Relaxed surfaces of AuHg3Pd4 (P4/mmm)

Miller indices refer to the conventional cell with roughly a = 4.3 Å, c = 7.6 Å. A slab's termination, or an adsorbate's site, needn't be the most stable one. Unless it was free, the lattice is the bulk crystal's, which may come from another functional.

A (112) slab (5 Au, 15 Hg and 20 Pd atoms), relaxed in r2SCAN:
40
Lattice="6.0993 0 0 0 9.566 0 0 0 23.6878" pbc="T T F"
Hg 0 2.894 7.007
Hg 3.05 2.883 6.968
Hg 0 7.627 7.019
Pd 1.53 0.467 7.226
Pd 4.569 0.467 7.226
Au 3.05 7.659 7.177
Pd 1.531 5.248 7.291
Pd 4.568 5.248 7.291
Hg 0 0.934 9.481
Hg 3.05 0.933 9.491
Pd 1.528 3.306 9.485
Pd 4.571 3.306 9.485
Pd 1.508 8.078 9.493
Pd 4.591 8.078 9.493
Au 0 5.704 9.551
Hg 3.05 5.705 9.557
Pd 1.521 1.342 11.813
Pd 4.578 1.342 11.813
Hg 0 3.733 11.844
Au 3.05 3.733 11.844
Hg 0 8.516 11.844
Hg 3.05 8.516 11.844
Pd 1.521 6.123 11.875
Pd 4.578 6.123 11.875
Au 0 1.762 14.136
Hg 3.05 1.76 14.131
Pd 1.528 4.159 14.202
Pd 4.571 4.159 14.202
Hg 0 6.532 14.207
Hg 3.05 6.532 14.197
Pd 1.508 8.953 14.195
Pd 4.591 8.953 14.195
Pd 1.531 2.217 16.397
Pd 4.568 2.217 16.397
Pd 1.53 6.999 16.461
Pd 4.569 6.999 16.461
Au 3.05 9.373 16.51
Hg 0 4.572 16.681
Hg 3.05 4.582 16.72
Hg 0 9.405 16.668

A (113) slab (6 Au, 18 Hg and 24 Pd atoms), relaxed in r2SCAN with the first 18 atoms held:
48
Lattice="6.0993 0 0 3.0496 11.7477 0 0 0 25.7582" pbc="T T F"
Hg 3.05 9.309 10.966
Hg 6.099 9.309 10.966
Pd 4.574 11.657 11.451
Pd 7.624 11.657 11.451
Au 3.05 2.248 11.923
Hg 6.099 2.248 11.923
Pd 1.525 4.586 12.394
Pd 4.574 4.586 12.394
Hg 3.05 6.934 12.879
Hg 6.099 6.934 12.879
Pd 4.574 9.283 13.364
Pd 7.624 9.283 13.364
Au 3.05 11.621 13.836
Hg 6.099 11.621 13.836
Pd 1.525 2.211 14.308
Pd 4.574 2.211 14.308
Hg 3.05 4.559 14.792
Hg 6.099 4.559 14.792
Hg 6.105 2.827 7.292
Pd 1.541 5.012 7.846
Pd 4.564 5.01 7.847
Hg 6.1 7.288 7.91
Au 3.052 7.269 8.129
Pd 4.579 9.478 8.674
Pd 7.623 9.477 8.676
Hg 6.102 0.031 8.837
Hg 3.052 0.051 8.905
Pd 4.568 2.259 9.549
Pd 1.538 2.258 9.55
Hg 3.052 4.581 10.056
Au 6.101 4.613 10.075
Pd 4.593 6.94 10.448
Pd 7.61 6.94 10.448
Pd 4.595 6.931 15.302
Pd 7.6 6.93 15.302
Hg 3.048 9.266 15.682
Au 6.097 9.281 15.679
Pd 4.587 11.615 16.235
Pd 7.607 11.615 16.232
Hg 3.049 2.088 16.907
Hg 6.097 2.12 16.867
Pd 1.531 4.44 17.091
Pd 4.565 4.439 17.092
Au 3.048 6.684 17.628
Hg 6.096 6.655 17.82
Pd 4.596 8.973 17.908
Pd 7.597 8.97 17.909
Hg 3.043 11.153 18.554

A (001) slab (2 Au, 6 Hg and 8 Pd atoms), relaxed in r2SCAN with the first 6 atoms held:
16
Lattice="4.3128 0 0 0 4.3128 0 0 0 29.0187" pbc="T T F"
Pd 2.156 0 12.659
Pd 0 2.156 12.659
Hg 0 0 14.509
Hg 2.156 2.156 14.509
Pd 2.156 0 16.36
Pd 0 2.156 16.36
Hg 2.156 2.156 7.312
Pd 2.156 0 9.038
Pd 0 2.156 9.038
Au 0 0 10.842
Hg 2.156 2.156 10.828
Au 0 0 18.173
Hg 2.156 2.156 18.192
Pd 2.156 0 19.964
Pd 0 2.156 19.964
Hg 0 0 21.659
